Relaxed structures from a DFT study of one added water molecule (whole or as two hydroxyls) in amorphous Ga-Zn oxide (Ga:Zn = 1:5)

They can include metastable forms and reference structures, such as a clean host or a free molecule. Learned potentials proposed many of the starting structures, and made any amorphous part.

A periodic cell (Ga12O78Zn60), relaxed in r2SCAN:
150
Lattice="12.244 0 0 0 12.244 0 0 0 12.244" pbc="T T T"
O 2.66 9.697 0.007
O 10.289 9.965 0.236
Ga 0.98 3.545 0.279
Ga 3.792 8.255 0.335
Zn 5.836 10.174 0.321
O 5.026 11.939 0.258
Zn 7.649 2.424 0.54
Ga 8.748 9.006 0.505
O 12.213 0.277 0.705
O 0.903 5.316 0.719
O 9.557 2.477 0.921
Zn 2.802 5.684 1.232
Zn 5.802 4.359 1.252
Zn 11.492 6.263 1.299
O 9.695 5.627 1.596
O 5.117 8.905 1.603
Zn 11.162 11.117 1.678
O 3.093 1.306 1.757
O 0.529 2.726 1.827
O 0.353 9.812 1.784
Zn 5.089 0.682 1.935
Ga 1.194 0.998 1.894
O 2.733 7.612 1.904
Zn 2.259 9.867 1.909
O 9.419 11.99 1.898
O 6.247 2.384 2.017
O 4.061 4.501 1.989
O 8.033 8.931 2.206
Ga 9.675 1.537 2.463
O 6.469 5.916 2.553
Zn 6.459 7.831 2.59
Zn 8.386 5.583 3.003
O 12.232 6.904 3.012
Zn 3.545 2.821 3.129
O 5.972 11.591 3.075
Zn 7.942 11.567 3.138
Zn 4.92 9.923 3.301
Zn 12.076 8.855 3.351
O 0.907 0.246 3.538
O 3.095 10.494 3.533
Zn 0.169 3.444 3.644
Zn 4.911 5.339 3.606
Zn 1.929 7.117 3.562
O 8.28 1.413 3.652
O 10.852 2.139 3.71
Zn 9.149 8.664 3.678
Ga 6.824 2.617 3.867
O 2.03 3.754 3.994
O 10.596 9.747 4.083
Zn 10.956 6.327 4.295
O 5.212 3.553 4.361
O 7.952 4.13 4.353
O 9.064 6.878 4.37
O 5.932 8.624 4.424
Zn 2.524 0.097 4.515
O 4.018 1.228 4.612
O 3.442 6.256 4.596
Zn 11.851 0.862 4.799
O 11.225 4.512 4.81
Zn 9.692 3.336 4.854
O 1.099 8.449 4.887
Zn 5.594 12.165 4.907
O 8.18 11.133 5.01
Zn 2.44 9.789 5.227
Ga 2.594 4.783 5.366
O 6.565 1.524 5.492
Zn 4.755 7.548 5.591
Zn 8.692 0.675 5.653
Zn 6.966 9.739 5.748
Zn 10.012 10.41 5.836
Zn 7.117 4.939 5.944
Ga 4.871 2.366 6.006
O 10.669 0.03 6.082
O 0.311 2.083 6.198
O 11.18 6.89 6.308
O 2.032 11.442 6.285
Zn 9.216 7.166 6.353
Ga 0.112 8.281 6.435
O 3.602 8.833 6.4
O 9.213 2.444 6.521
O 3.536 3.65 6.529
O 5.553 10.965 6.452
O 5.696 6.181 6.585
O 8.633 9.017 6.591
Zn 11.654 4.894 6.682
O 1.35 5.134 6.688
Zn 1.754 2.839 7.068
O 6.203 3.517 7.081
O 11.657 9.881 7.065
Zn 0.217 11.75 7.061
Zn 3.718 11.374 7.309
Zn 11.012 1.98 7.438
O 8.335 5.787 7.392
O 4.493 1.039 7.499
Ga 7.649 2.504 7.565
Zn 4.713 4.82 7.681
Zn 6.21 12.162 7.855
O 1.123 8.048 8.033
O 7.892 0.746 8.111
Ga 2.972 8.544 8.072
O 10.954 3.916 8.19
Zn 6.731 6.766 8.168
Zn 1.738 6.104 8.287
Zn 8.636 8.992 8.522
O 3.534 6.886 8.595
O 11.989 0.59 8.66
Zn 9.164 4.717 8.818
O 2.168 2.631 8.885
O 6.826 8.607 8.922
Zn 11.932 9.206 8.951
O 3.401 10.108 8.95
Zn 3.825 1.598 9.216
O 7.968 3.194 9.318
O 10.207 8.541 9.372
O 4.456 4.417 9.524
Zn 5.307 9.716 9.616
O 5.795 11.541 9.631
Zn 8.573 1.313 9.884
Zn 0.986 1.499 9.905
O 1.106 5.317 9.908
Zn 11.636 4.334 9.982
O 6.432 6.043 9.963
Zn 2.671 4.06 10.119
Zn 4.487 6.329 10.226
Zn 11.47 11.694 10.178
Zn 6.265 3.945 10.278
O 0.416 10.251 10.418
O 9.966 5.286 10.537
O 2.537 0.472 10.572
O 5.022 2.011 10.727
Zn 10.258 7.22 10.726
Zn 2.413 10.797 10.677
O 10.034 0.427 10.838
Zn 6.923 7.735 10.819
Ga 5.886 0.417 11.047
O 12.175 2.804 11.12
O 5.18 8.595 11.227
Zn 1.259 6.563 11.391
O 7.572 0.933 11.556
O 3.236 6.652 11.701
O 8.535 7.422 11.81
O 2.661 3.344 11.889
O 11.855 7.436 11.868
O 7.618 10.215 11.915
Zn 3.423 1.557 12.008
Zn 10.979 1.628 12.149
O 7.109 4.208 12.117
Zn 12.174 9.33 12.138
Zn 8.874 11.688 12.136
Zn 8.764 5.318 12.173
